Relaxed structures from a DFT study of C on As's site at the intrinsic stacking fault on (111) in AlAs (F-43m)

They can include metastable forms and reference structures, such as a clean host or a free molecule. Learned potentials proposed many of the starting structures, and made any amorphous part.

A guest at one site (Al96As95C, charge -1), relaxed in r2SCAN:
192
Lattice="12.0466 -6.9551 0 0 13.9102 0 0 0 26.2534" pbc="T T T"
As 8.032 0 2.446
As 4.016 6.955 2.446
As 6.035 -3.484 2.46
As 10.042 -3.478 2.458
As 0.001 -0.001 2.456
As 4.015 -0.002 2.458
As 2.006 3.477 2.458
As 6.013 3.471 2.46
As 10.039 3.479 2.458
As 0.001 6.967 2.46
As 8.033 6.953 2.458
As 2.009 10.434 2.458
Al 8.043 -4.644 3.301
Al 2.006 -1.158 3.29
Al 6.027 -1.162 3.278
Al 10.04 -1.156 3.278
Al 0.001 2.315 3.29
Al 4.005 2.311 3.301
Al 8.028 2.317 3.278
Al 2.008 5.799 3.278
Al 6.021 5.793 3.278
Al 10.042 5.797 3.29
Al 0.001 9.286 3.301
Al 4.019 9.272 3.278
As 6.028 -1.164 5.734
As 10.041 -1.154 5.734
As 8.026 2.316 5.734
As 2.007 5.801 5.734
As 6.019 5.791 5.734
As 4.022 9.271 5.734
As 8.057 -4.652 5.767
As 2.005 -1.158 5.75
As 0.001 2.314 5.75
As 3.991 2.303 5.767
As 10.043 5.797 5.75
As 0.001 9.302 5.767
Al 10.069 -5.813 6.629
Al 4.018 -2.32 6.56
Al 8.038 -2.322 6.564
Al 1.979 1.142 6.629
Al 6.018 1.155 6.564
Al 10.039 1.166 6.564
Al 0.001 4.638 6.56
Al 4.01 4.633 6.564
Al 8.03 4.636 6.56
Al 2.009 8.121 6.564
Al 6.03 8.11 6.564
Al 0.001 11.625 6.629
As 4.017 -2.319 9.009
As 8.043 -2.321 9.018
As 6.016 1.15 9.018
As 10.036 1.169 9.018
As 0.001 4.637 9.009
As 4.005 4.634 9.018
As 8.031 4.636 9.009
As 2.012 8.124 9.018
As 6.031 8.105 9.018
As 10.105 -5.834 9.095
As 1.943 1.121 9.095
As 0 11.668 9.095
Al 6.027 -3.48 9.829
Al 8.032 0 9.845
Al 6.021 3.476 9.829
Al 0 6.958 9.829
Al 4.016 6.955 9.845
Al 10.049 -3.495 9.851
Al 3.997 0 9.851
Al 1.999 3.46 9.851
Al 10.05 3.494 9.851
Al 8.051 6.955 9.851
Al 1.998 10.449 9.851
Al 0 0 10.279
As 10.084 -3.574 12.307
As 6.035 -3.485 12.291
C 0 0 12.299
As 3.91 0.009 12.307
As 8.031 0 12.31
As 1.963 3.381 12.307
As 6.012 3.47 12.291
As 10.1 3.564 12.307
As 0 6.969 12.291
As 4.016 6.955 12.31
As 8.137 6.964 12.307
As 1.947 10.519 12.307
Al 10.398 -6.003 12.969
Al 1.65 0.952 12.969
Al 0 12.005 12.969
Al 8.076 -2.361 13.102
Al 4.012 -2.316 13.085
Al 5.964 1.141 13.102
Al 10.053 1.219 13.102
Al 0 4.632 13.085
Al 3.971 4.594 13.102
Al 8.035 4.639 13.085
Al 6.082 8.096 13.102
Al 1.994 8.174 13.102
As 10.088 -5.824 15.487
As 1.959 1.131 15.487
As 0 11.648 15.487
As 4.024 -2.323 15.561
As 8.045 -2.328 15.572
As 6.009 1.152 15.572
As 10.04 1.175 15.572
As 0 4.646 15.561
As 4.002 4.628 15.572
As 8.024 4.632 15.561
As 2.007 8.131 15.572
As 6.038 8.107 15.572
Al 10.057 -3.515 16.349
Al 3.975 0.003 16.348
Al 1.99 3.44 16.348
Al 10.063 3.512 16.349
Al 8.073 6.958 16.348
Al 1.984 10.467 16.349
Al 6.029 -3.481 16.38
Al 0 0 16.427
Al 8.031 0 16.375
Al 6.019 3.475 16.38
Al 0 6.961 16.38
Al 4.016 6.955 16.375
As 6.024 -3.478 18.846
As 10.043 -3.489 18.827
As 4.004 0.002 18.827
As 8.031 0 18.843
As 2.004 3.466 18.827
As 6.023 3.477 18.846
As 10.047 3.486 18.827
As 0 6.956 18.846
As 4.016 6.955 18.843
As 8.043 6.957 18.827
As 2 10.441 18.827
As 0 0 18.884
Al 8.036 -4.64 19.659
Al 2.011 -1.161 19.675
Al 6.015 -1.155 19.654
Al 10.039 -1.169 19.654
Al 0 2.321 19.675
Al 4.011 2.315 19.659
Al 8.039 2.323 19.654
Al 2.008 5.786 19.654
Al 6.032 5.8 19.654
Al 10.037 5.794 19.675
Al 0 9.279 19.659
Al 4.008 9.278 19.654
As 8.033 -4.638 22.128
As 2.011 -1.161 22.141
As 6.021 -1.159 22.125
As 10.04 -1.162 22.125
As 0 2.322 22.141
As 4.014 2.317 22.127
As 8.033 2.32 22.125
As 2.008 5.793 22.125
As 6.026 5.796 22.125
As 10.036 5.794 22.141
As 0 9.275 22.127
As 4.014 9.275 22.125
Al 8.031 -2.319 22.949
Al 6.024 1.16 22.949
Al 10.04 1.158 22.949
Al 4.017 4.636 22.949
Al 2.008 8.113 22.949
Al 6.023 8.115 22.949
Al 10.039 -5.796 22.958
Al 4.019 -2.32 22.96
Al 2.009 1.159 22.958
Al 0 4.64 22.96
Al 8.029 4.635 22.96
Al 0 11.591 22.958
As 10.039 -5.796 25.423
As 4.02 -2.321 25.426
As 8.033 -2.32 25.415
As 2.009 1.159 25.423
As 6.023 1.158 25.415
As 10.039 1.16 25.415
As 0 4.641 25.426
As 4.015 4.636 25.415
As 8.027 4.634 25.426
As 2.008 8.115 25.415
As 6.025 8.113 25.415
As 0 11.591 25.423
Al 6.03 -3.481 26.25
Al 10.04 -3.478 26.248
Al 0.001 0 26.248
Al 4.016 -0.001 26.248
Al 8.032 0 26.24
Al 2.008 3.478 26.248
Al 6.018 3.474 26.25
Al 10.039 3.477 26.248
Al 0.001 6.961 26.25
Al 4.016 6.955 26.24
Al 8.031 6.954 26.248
Al 2.009 10.432 26.248

A guest at one site (Al96As95C, charge -1), relaxed in r2SCAN:
192
Lattice="12.0466 -6.9551 0 0 13.9102 0 0 0 26.2534" pbc="T T T"
As 6.025 -3.478 2.447
As 10.038 -3.477 2.44
As 0 0 2.445
As 4.016 0 2.445
As 8.032 -0.001 2.447
As 2.008 3.478 2.445
As 6.025 3.478 2.44
As 10.037 3.477 2.447
As 0.001 6.957 2.447
As 4.015 6.957 2.447
As 8.03 6.954 2.447
As 2.008 10.431 2.44
Al 8.034 -4.638 3.274
Al 2.008 -1.161 3.269
Al 6.023 -1.159 3.272
Al 10.042 -1.161 3.274
Al -0.001 2.319 3.269
Al 4.017 2.319 3.269
Al 8.029 2.317 3.274
Al 2.008 5.796 3.272
Al 6.021 5.794 3.274
Al 10.039 5.796 3.272
Al 0 9.276 3.274
Al 4.016 9.276 3.274
As 8.037 -4.64 5.737
As 2.008 -1.159 5.732
As 6.024 -1.159 5.733
As 10.045 -1.163 5.737
As 0 2.318 5.732
As 4.016 2.318 5.732
As 8.026 2.315 5.737
As 2.008 5.796 5.733
As 6.018 5.793 5.737
As 10.039 5.796 5.733
As 0 9.28 5.737
As 4.016 9.28 5.737
Al 10.046 -5.8 6.572
Al 4.016 -2.31 6.572
Al 8.032 -2.319 6.559
Al 2.008 1.159 6.559
Al 6.016 1.155 6.572
Al 10.039 1.159 6.559
Al 0.007 4.632 6.572
Al 4.009 4.632 6.572
Al 8.031 4.636 6.559
Al 2.008 8.115 6.559
Al 6.024 8.114 6.559
Al 0.001 11.6 6.572
As 10.057 -5.803 9.033
As 4.013 -2.3 9.033
As 8.03 -2.318 9.014
As 2.008 1.159 9.015
As 6.006 1.152 9.033
As 10.039 1.159 9.016
As 0.015 4.625 9.033
As 4.001 4.625 9.033
As 8.033 4.637 9.014
As 2.008 8.112 9.014
As 6.024 8.114 9.015
As 0.003 11.61 9.033
Al 6.019 -3.475 9.848
Al 10.039 -3.478 9.847
Al 8.026 0.003 9.848
Al 6.024 3.478 9.848
Al 10.044 3.48 9.848
Al 0 6.949 9.848
Al 4.016 6.949 9.848
Al 8.037 6.958 9.848
Al 2.008 10.432 9.848
Al 0.028 0.016 9.91
Al 3.989 0.015 9.91
Al 2.008 3.446 9.91
As 6.015 -3.474 12.31
As 10.038 -3.477 12.303
As 8.023 0.005 12.31
As 6.024 3.478 12.304
As 10.048 3.482 12.31
As -0.001 6.945 12.31
As 4.016 6.945 12.31
As 8.04 6.96 12.31
As 2.008 10.431 12.304
As 0.065 0.037 12.383
As 3.951 0.037 12.383
As 2.008 3.403 12.383
Al 10.058 -5.796 13.143
Al 4.006 -2.302 13.143
Al 8.03 -2.318 13.127
Al 6.004 1.159 13.143
Al 10.039 1.159 13.132
Al 0.01 4.62 13.143
Al 4.006 4.62 13.143
Al 8.033 4.637 13.127
Al 2.008 8.112 13.127
Al 6.023 8.114 13.132
Al 0.01 11.608 13.143
Al 2.008 1.159 13.562
As 10.144 -5.804 15.6
As 8.021 -2.312 15.59
As 3.971 -2.223 15.6
C 2.008 1.159 15.583
As 5.919 1.151 15.6
As 10.039 1.159 15.597
As 0.06 4.55 15.6
As 3.956 4.55 15.6
As 8.042 4.643 15.59
As 2.008 8.102 15.59
As 6.024 8.114 15.597
As 0.045 11.687 15.6
Al 0.358 0.207 16.248
Al 3.658 0.207 16.248
Al 2.008 3.064 16.248
Al 10.045 -3.481 16.379
Al 5.977 -3.438 16.385
Al 7.974 0.021 16.385
Al 6.018 3.474 16.379
Al 10.086 3.517 16.385
Al 0.011 6.895 16.385
Al 4.005 6.895 16.385
Al 8.089 6.976 16.385
Al 2.008 10.439 16.379
As 6.013 -3.472 18.847
As 10.046 -3.482 18.85
As 0.043 0.025 18.754
As 3.972 0.025 18.754
As 8.021 0.006 18.847
As 2.008 3.428 18.754
As 10.049 3.483 18.847
As 0 6.944 18.847
As 4.016 6.944 18.847
As 8.041 6.961 18.847
As 2.008 10.441 18.85
As 6.016 3.473 18.85
Al 5.978 -1.132 19.61
Al 2.008 5.743 19.61
Al 10.085 5.823 19.61
Al 8.032 -4.627 19.658
Al 10.031 -1.164 19.658
Al 2.008 -1.132 19.653
Al 0.023 2.305 19.653
Al 3.993 2.305 19.653
Al 8.031 2.328 19.658
Al 6.031 5.791 19.658
Al 0.009 9.27 19.658
Al 4.007 9.27 19.658
As 8.029 -4.634 22.126
As 2.008 -1.157 22.124
As 10.035 -1.158 22.126
As 6.007 -1.149 22.093
As 0.002 2.318 22.124
As 4.014 2.318 22.124
As 8.034 2.321 22.126
As 2.008 5.777 22.093
As 6.027 5.797 22.126
As 10.055 5.806 22.093
As 0.001 9.27 22.126
As 4.014 9.27 22.126
Al 10.041 -5.795 22.939
Al 4.014 -2.316 22.939
Al 8.017 -2.31 22.93
Al 2.008 1.16 22.948
Al 6.021 1.16 22.939
Al 10.039 1.159 22.946
Al 0.001 4.635 22.939
Al 4.015 4.635 22.939
Al 8.046 4.646 22.93
Al 2.008 8.098 22.93
Al 6.024 8.115 22.946
Al 0.002 11.594 22.939
As 10.038 -5.796 25.408
As 4.017 -2.318 25.408
As 8.025 -2.315 25.401
As 2.008 1.159 25.414
As 6.024 1.159 25.408
As 10.039 1.159 25.414
As 0 4.638 25.408
As 4.016 4.638 25.408
As 8.037 4.64 25.402
As 2.008 8.108 25.402
As 6.023 8.115 25.414
As -0.001 11.592 25.408
Al 6.023 -3.477 26.235
Al 10.036 -3.475 26.226
Al -0.001 0 26.234
Al 4.016 0 26.234
Al 8.031 0 26.235
Al 2.008 3.479 26.234
Al 6.027 3.48 26.226
Al 10.039 3.478 26.235
Al 0.001 6.955 26.235
Al 4.015 6.955 26.235
Al 8.032 6.955 26.235
Al 2.008 10.429 26.226

A guest at one site (Al96As95C, charge -1), relaxed in r2SCAN:
192
Lattice="12.0466 -6.9551 0 0 13.9102 0 0 0 26.2534" pbc="T T T"
Al 6.026 -3.478 0.001
Al 10.05 -3.484 0.023
Al 0.003 0.002 0.01
Al 4.013 0.002 0.01
Al 8.033 -0.002 0.001
Al 2.008 3.475 0.01
Al 6.013 3.472 0.023
Al 10.037 3.477 0.001
Al 0.001 6.958 0.001
Al 4.015 6.958 0.001
Al 8.03 6.953 0.001
Al 2.008 10.445 0.023
As 6.027 -3.478 2.457
As 10.063 -3.491 2.488
As 0.004 0.002 2.469
As 4.012 0.002 2.469
As 8.033 -0.003 2.457
As 2.008 3.473 2.469
As 5.999 3.464 2.488
As 10.035 3.477 2.457
As 0.002 6.959 2.457
As 4.014 6.959 2.457
As 8.029 6.952 2.457
As 2.008 10.461 2.488
Al 8.036 -4.639 3.286
Al 6.022 -1.158 3.287
Al 10.043 -1.162 3.286
Al 2.008 -1.125 3.347
Al 0.029 2.302 3.347
Al 3.987 2.302 3.347
Al 8.027 2.316 3.286
Al 2.008 5.794 3.287
Al 6.02 5.794 3.286
Al 10.041 5.797 3.287
Al 0 9.278 3.286
Al 4.016 9.278 3.286
As 8.035 -4.639 5.74
As 6.012 -1.152 5.738
As 10.043 -1.161 5.74
As 8.028 2.316 5.74
As 2.008 5.782 5.738
As 6.02 5.794 5.74
As 10.051 5.803 5.738
As 0 9.278 5.74
As 4.016 9.278 5.74
As 2.008 -1.079 5.813
As 0.069 2.279 5.813
As 3.947 2.279 5.813
Al 8.021 -2.312 6.544
Al 8.042 4.643 6.544
Al 2.008 8.103 6.544
Al 10.059 -5.779 6.566
Al 12.043 -2.344 6.566
Al 6.004 1.176 6.566
Al 10.039 1.159 6.56
Al 4.02 4.612 6.566
Al 6.024 8.115 6.56
Al 0.024 11.601 6.566
Al 3.992 11.601 6.566
Al 2.008 1.159 6.993
As 10.144 -5.81 9.014
As 8.022 -2.313 8.999
As 3.976 -2.22 9.014
As 5.919 1.145 9.014
C 2.008 1.159 9.009
As 10.039 1.159 9.018
As 0.065 4.553 9.014
As 3.951 4.553 9.014
As 8.04 4.642 8.999
As 2.008 8.104 8.999
As 6.024 8.114 9.018
As 0.04 11.69 9.014
Al 0.358 0.207 9.682
Al 3.658 0.207 9.682
Al 2.008 3.065 9.682
Al 10.048 -3.483 9.789
Al 5.982 -3.435 9.811
Al 7.974 0.016 9.811
Al 6.015 3.473 9.789
Al 10.081 3.52 9.811
Al 0.016 6.898 9.811
Al 4.001 6.898 9.811
Al 8.089 6.971 9.811
Al 2.008 10.443 9.789
As 0.048 0.028 12.199
As 3.967 0.028 12.199
As 2.008 3.422 12.199
As 6.011 -3.469 12.281
As 10.032 -3.474 12.267
As 8.018 0.007 12.281
As 6.03 3.482 12.267
As 10.051 3.486 12.281
As 0.001 6.94 12.281
As 4.015 6.94 12.281
As 8.044 6.962 12.281
As 2.008 10.425 12.267
Al 10.079 -5.8 13.063
Al 3.999 -2.282 13.063
Al 8.028 -2.316 13.094
Al 2.008 1.159 13.144
Al 5.983 1.155 13.063
Al 10.039 1.159 13.092
Al 0.024 4.604 13.063
Al 3.992 4.604 13.063
Al 8.035 4.639 13.094
Al 2.008 8.11 13.094
Al 6.023 8.114 13.092
Al 0.016 11.629 13.063
As 10.049 -5.801 15.549
As 4.015 -2.307 15.549
As 6.014 1.154 15.549
As 0.009 4.631 15.549
As 4.006 4.631 15.549
As 0.001 11.603 15.549
As 8.034 -2.32 15.569
As 2.008 1.159 15.608
As 10.039 1.159 15.568
As 8.028 4.635 15.569
As 2.008 8.118 15.569
As 6.024 8.114 15.568
Al 6.019 -3.473 16.379
Al 10.048 -3.483 16.374
Al 4.019 -0.001 16.399
Al 8.025 0.002 16.379
Al 2.008 3.481 16.399
Al 6.014 3.472 16.374
Al 10.044 3.483 16.379
Al 0.002 6.949 16.379
Al 4.014 6.949 16.379
Al 8.038 6.957 16.379
Al 12.044 6.954 16.399
Al 2.008 10.443 16.374
As 6.022 -3.476 18.848
As 10.041 -3.479 18.844
As 8.029 0 18.848
As 6.021 3.476 18.844
As 10.04 3.479 18.848
As 0.001 6.953 18.848
As 4.015 6.953 18.848
As 8.033 6.956 18.848
As 2.008 10.435 18.844
As 4.019 -0.002 18.864
As 2.008 3.482 18.864
As 12.043 6.953 18.864
Al 8.032 -4.636 19.67
Al 2.008 -1.16 19.679
Al 6.027 -1.161 19.683
Al 10.039 -1.16 19.67
Al -0.001 2.319 19.679
Al 4.017 2.319 19.679
Al 8.03 2.319 19.67
Al 2.008 5.8 19.683
Al 6.024 5.795 19.67
Al 10.036 5.794 19.683
Al 0.001 9.274 19.67
Al 4.015 9.274 19.67
As 8.033 -4.637 22.137
As 2.008 -1.16 22.143
As 6.027 -1.161 22.148
As 10.04 -1.16 22.137
As -0.001 2.319 22.143
As 4.016 2.319 22.143
As 8.03 2.318 22.137
As 2.008 5.801 22.148
As 6.022 5.795 22.137
As 10.035 5.794 22.148
As 0.001 9.275 22.137
As 4.015 9.275 22.137
Al 10.039 -5.796 22.97
Al 4.016 -2.318 22.97
Al 8.037 -2.321 22.972
Al 2.008 1.159 22.968
Al 6.024 1.159 22.97
Al 10.039 1.159 22.961
Al 0 4.637 22.97
Al 4.016 4.637 22.97
Al 8.026 4.634 22.972
Al 2.008 8.121 22.972
Al 6.024 8.114 22.961
Al 0 11.592 22.97
As 10.04 -5.797 25.432
As 4.016 -2.317 25.432
As 8.041 -2.324 25.436
As 2.008 1.159 25.429
As 6.022 1.158 25.432
As 10.039 1.159 25.423
As 0.002 4.636 25.432
As 4.014 4.636 25.433
As 8.021 4.631 25.436
As 2.008 8.126 25.436
As 6.023 8.114 25.423
As 0 11.594 25.432

A guest at one site (Al96As95C, charge -1), relaxed in r2SCAN:
192
Lattice="12.0466 -6.9551 0 0 13.9102 0 0 0 26.2534" pbc="T T T"
Al 10.034 -3.502 0.01
Al 3.996 0.018 0.01
Al 8.031 0.001 0.001
Al 2.013 3.453 0.01
Al 10.063 3.486 0.01
Al 4.016 6.956 0.001
Al 8.05 6.973 0.01
Al 1.983 10.442 0.01
Al 0 0.001 0.428
As 6.015 -3.472 2.448
C 0 0.001 2.445
As 6.032 3.483 2.448
As 0 6.946 2.448
As 10.102 -3.56 2.458
As 3.912 -0.012 2.458
As 8.031 0.001 2.458
As 1.945 3.395 2.458
As 10.08 3.575 2.458
As 8.135 6.943 2.458
As 4.016 6.956 2.458
As 1.967 10.53 2.458
Al 1.651 -0.952 3.113
Al 0 1.907 3.113
Al 10.396 6.003 3.113
Al 8.041 -4.642 3.235
Al 10.051 -1.216 3.247
Al 5.967 -1.14 3.247
Al 4.006 2.314 3.235
Al 8.075 2.359 3.247
Al 1.996 5.739 3.247
Al 6.08 5.815 3.247
Al 0 9.286 3.235
Al 3.972 9.314 3.247
As 1.965 -1.134 5.617
As 0 2.27 5.617
As 10.081 5.821 5.617
As 8.039 -4.64 5.707
As 6.014 -1.153 5.709
As 10.039 -1.169 5.709
As 4.008 2.315 5.708
As 8.041 2.325 5.709
As 2.008 5.786 5.709
As 6.033 5.802 5.709
As 0 9.283 5.707
As 4.006 9.28 5.709
Al 10.061 -5.808 6.514
Al 3.971 -2.292 6.473
Al 8.024 -2.324 6.518
Al 1.986 1.147 6.514
Al 6.022 1.17 6.519
Al 10.048 1.157 6.518
Al 0 4.586 6.472
Al 4.023 4.632 6.518
Al 8.076 4.663 6.473
Al 1.999 8.112 6.518
Al 6.025 8.125 6.519
Al 0 11.618 6.514
As 10.041 -5.796 8.984
As 3.999 -2.308 8.955
As 8.028 -2.317 8.986
As 2.006 1.159 8.984
As 6.025 1.163 8.986
As 10.04 1.157 8.986
As 0 4.619 8.955
As 4.019 4.638 8.986
As 8.047 4.647 8.955
As 2.006 8.112 8.986
As 6.022 8.118 8.986
As 0 11.595 8.984
Al 6.009 -3.468 9.797
Al 10.04 -3.479 9.807
Al 0 0.001 9.815
Al 4.013 0.002 9.807
Al 8.031 0.001 9.811
Al 2.007 3.476 9.807
Al 6.037 3.487 9.797
Al 10.041 3.481 9.807
Al 0 6.94 9.797
Al 4.016 6.956 9.811
Al 8.034 6.957 9.807
Al 2.006 10.436 9.807
As 6.018 -3.474 12.276
As 10.039 -3.476 12.283
As 0 0.001 12.288
As 4.016 0 12.283
As 8.031 0.001 12.285
As 2.007 3.479 12.283
As 6.028 3.482 12.276
As 10.038 3.479 12.283
As 0 6.95 12.276
As 4.015 6.956 12.285
As 8.031 6.955 12.283
As 2.009 10.434 12.283
Al 10.038 -5.794 13.113
Al 4.015 -2.317 13.117
Al 8.029 -2.319 13.109
Al 2.008 1.161 13.113
Al 6.023 1.163 13.11
Al 10.041 1.159 13.109
Al 0 4.637 13.117
Al 4.018 4.636 13.109
Al 8.031 4.638 13.117
Al 2.005 8.114 13.109
Al 6.023 8.118 13.11
Al 0 11.592 13.113
As 10.039 -5.795 15.585
As 4.017 -2.318 15.59
As 8.031 -2.319 15.583
As 2.008 1.16 15.585
As 6.022 1.161 15.583
As 10.04 1.161 15.583
As 0 4.64 15.59
As 4.015 4.636 15.583
As 8.029 4.637 15.59
As 2.007 8.116 15.583
As 6.025 8.116 15.583
As 0 11.593 15.585
Al 6.027 -3.479 16.415
Al 10.039 -3.477 16.413
Al 0 0.001 16.41
Al 4.015 0.002 16.413
Al 8.031 0.001 16.406
Al 2.008 3.478 16.413
Al 6.02 3.477 16.415
Al 10.04 3.479 16.413
Al 0 6.96 16.415
Al 4.016 6.956 16.406
Al 8.032 6.957 16.413
Al 2.007 10.434 16.413
As 6.032 -3.482 18.879
As 10.041 -3.477 18.875
As 0 0.001 18.871
As 4.014 0 18.875
As 8.031 0.001 18.867
As 2.006 3.478 18.875
As 6.014 3.473 18.879
As 10.039 3.48 18.875
As 0 6.967 18.878
As 4.015 6.956 18.867
As 8.033 6.955 18.875
As 2.008 10.436 18.875
Al 8.041 -4.642 19.718
Al 2.005 -1.157 19.706
Al 6.024 -1.16 19.697
Al 10.04 -1.156 19.697
Al 0 2.316 19.706
Al 4.005 2.314 19.718
Al 8.029 2.319 19.697
Al 2.007 5.799 19.697
Al 6.022 5.795 19.697
Al 10.041 5.798 19.706
Al 0 9.286 19.718
Al 4.018 9.274 19.697
As 8.055 -4.65 22.183
As 2.004 -1.156 22.165
As 6.025 -1.161 22.154
As 10.041 -1.155 22.154
As 0 2.315 22.165
As 3.992 2.306 22.183
As 8.028 2.319 22.154
As 2.006 5.8 22.154
As 6.022 5.794 22.154
As 10.042 5.799 22.165
As 0 9.302 22.183
As 4.019 9.275 22.154
Al 10.067 -5.812 23.042
Al 4.014 -2.317 22.985
Al 8.035 -2.32 22.982
Al 1.979 1.144 23.042
Al 6.019 1.158 22.982
Al 10.04 1.165 22.982
Al 0 4.636 22.985
Al 4.012 4.635 22.982
Al 8.033 4.639 22.985
Al 2.007 8.12 22.982
Al 6.028 8.114 22.982
Al 0 11.626 23.042
As 4.004 -2.311 25.436
As 8.034 -2.32 25.436
As 6.02 1.159 25.436
As 10.04 1.164 25.436
As 0 4.624 25.436
As 4.012 4.635 25.436
As 8.043 4.644 25.436
As 2.007 8.119 25.436
As 6.027 8.114 25.436
As 10.107 -5.834 25.507
As 1.94 1.121 25.507
As 0 11.671 25.507
Al 6.014 -3.471 26.244
Al 6.033 3.484 26.244
Al 0 6.945 26.244

A guest at one site (Al96As95C, charge -1), relaxed in r2SCAN:
192
Lattice="12.0466 -6.9551 0 0 13.9102 0 0 0 26.2534" pbc="T T T"
As 0.043 0.025 2.338
As 3.973 0.025 2.338
As 2.008 3.429 2.338
As 6.014 -3.472 2.43
As 10.046 -3.482 2.429
As 8.022 0.006 2.43
As 6.016 3.473 2.429
As 10.049 3.483 2.43
As 0 6.944 2.431
As 4.016 6.944 2.431
As 8.041 6.961 2.43
As 2.008 10.442 2.429
Al 8.033 -4.627 3.24
Al 10.032 -1.165 3.241
Al 2.008 -1.133 3.236
Al 5.979 -1.133 3.193
Al 0.022 2.306 3.236
Al 3.994 2.306 3.236
Al 8.03 2.328 3.24
Al 2.008 5.744 3.193
Al 6.031 5.79 3.24
Al 10.084 5.822 3.193
Al 0.009 9.27 3.241
Al 4.007 9.27 3.24
As 8.029 -4.634 5.709
As 2.008 -1.157 5.706
As 10.035 -1.158 5.709
As 6.007 -1.15 5.676
As 0.002 2.318 5.706
As 4.014 2.318 5.706
As 8.034 2.321 5.709
As 2.008 5.777 5.676
As 6.027 5.797 5.709
As 10.055 5.806 5.676
As 0.001 9.27 5.709
As 4.014 9.27 5.709
Al 10.042 -5.795 6.522
Al 4.014 -2.316 6.522
Al 8.017 -2.31 6.513
Al 2.008 1.159 6.53
Al 6.021 1.16 6.522
Al 10.039 1.159 6.529
Al 0.001 4.634 6.522
Al 4.015 4.634 6.522
Al 8.046 4.645 6.513
Al 2.008 8.098 6.513
Al 6.023 8.115 6.529
Al 0.002 11.594 6.522
As 10.039 -5.796 8.99
As 4.016 -2.318 8.99
As 8.026 -2.315 8.983
As 2.008 1.159 8.996
As 6.024 1.159 8.99
As 10.039 1.159 8.996
As 0.001 4.638 8.99
As 4.015 4.638 8.99
As 8.037 4.64 8.983
As 2.008 8.108 8.983
As 6.023 8.115 8.996
As -0.001 11.592 8.99
Al 6.023 -3.476 9.823
Al 10.036 -3.476 9.814
Al 0 0 9.822
Al 4.016 0 9.822
Al 8.03 0 9.823
Al 2.008 3.478 9.822
Al 6.027 3.479 9.814
Al 10.039 3.479 9.823
Al 0.001 6.955 9.823
Al 4.015 6.954 9.823
Al 8.033 6.955 9.823
Al 2.008 10.43 9.814
As 6.024 -3.475 12.295
As 10.039 -3.477 12.289
As 0 0 12.294
As 4.016 0 12.294
As 8.03 -0.001 12.296
As 2.008 3.478 12.294
As 6.023 3.478 12.288
As 10.038 3.48 12.295
As 0.002 6.956 12.296
As 4.014 6.956 12.295
As 8.032 6.954 12.295
As 2.008 10.433 12.289
Al 10.039 -5.794 13.126
Al 4.014 -2.318 13.126
Al 8.035 -2.32 13.13
Al 2.008 1.16 13.125
Al 6.023 1.161 13.126
Al 10.039 1.16 13.124
Al -0.001 4.636 13.127
Al 4.016 4.636 13.126
Al 8.028 4.635 13.13
Al 2.008 8.119 13.13
Al 6.023 8.115 13.124
Al 0.001 11.592 13.126
As 10.041 -5.796 15.596
As 4.016 -2.315 15.596
As 8.041 -2.323 15.601
As 2.008 1.16 15.594
As 6.022 1.159 15.596
As 10.039 1.16 15.591
As 0.002 4.637 15.597
As 4.014 4.637 15.596
As 8.022 4.632 15.601
As 2.008 8.126 15.601
As 6.023 8.115 15.591
As 0 11.595 15.596
Al 6.025 -3.476 16.419
Al 10.05 -3.483 16.44
Al 0.003 0.002 16.428
Al 4.013 0.002 16.428
Al 8.032 -0.001 16.419
Al 2.008 3.475 16.428
Al 6.013 3.472 16.44
Al 10.037 3.479 16.419
Al 0.001 6.957 16.419
Al 4.015 6.957 16.419
Al 8.031 6.954 16.419
Al 2.008 10.446 16.44
As 6.027 -3.476 18.876
As 10.063 -3.49 18.904
As 0.004 0.003 18.886
As 4.012 0.003 18.886
As 8.033 -0.002 18.876
As 2.008 3.474 18.886
As 6 3.465 18.904
As 10.036 3.479 18.876
As 0.002 6.959 18.876
As 4.014 6.959 18.876
As 8.03 6.953 18.876
As 2.008 10.461 18.904
Al 8.035 -4.638 19.703
Al 6.022 -1.157 19.706
Al 10.043 -1.161 19.703
Al 8.027 2.318 19.703
Al 2.008 5.795 19.706
Al 6.02 5.794 19.703
Al 10.041 5.798 19.706
Al 0.001 9.279 19.703
Al 4.015 9.279 19.703
Al 2.008 -1.125 19.763
Al 0.029 2.303 19.763
Al 3.987 2.303 19.763
As 8.035 -4.637 22.157
As 6.012 -1.152 22.158
As 10.042 -1.161 22.157
As 2.008 -1.081 22.228
As 0.068 2.28 22.228
As 3.948 2.28 22.228
As 8.028 2.318 22.157
As 2.008 5.783 22.158
As 6.021 5.794 22.157
As 10.051 5.803 22.158
As 0.001 9.278 22.157
As 4.015 9.278 22.157
Al 10.058 -5.778 22.984
Al 8.021 -2.312 22.966
Al 12.041 -2.343 22.985
Al 6.004 1.177 22.984
Al 10.039 1.16 22.975
Al 4.021 4.612 22.984
Al 8.041 4.643 22.966
Al 2.008 8.103 22.966
Al 6.023 8.115 22.975
Al 0.025 11.601 22.984
Al 3.991 11.6 22.984
Al 2.008 1.16 23.402
As 10.143 -5.808 25.433
As 8.023 -2.313 25.423
As 3.975 -2.222 25.433
As 5.92 1.147 25.433
C 2.008 1.16 25.419
As 10.039 1.16 25.432
As 0.063 4.554 25.433
As 3.953 4.553 25.433
As 8.04 4.642 25.423
As 2.008 8.105 25.423
As 6.024 8.115 25.432
As 0.041 11.689 25.433
Al 0.357 0.207 26.087
Al 3.659 0.207 26.087
Al 2.008 3.066 26.087
Al 10.049 -3.483 26.21
Al 5.979 -3.438 26.221
Al 7.975 0.019 26.222
Al 6.014 3.472 26.21
Al 10.083 3.518 26.222
Al 0.012 6.898 26.222
Al 4.004 6.898 26.222
Al 8.088 6.974 26.222
Al 2.008 10.444 26.21
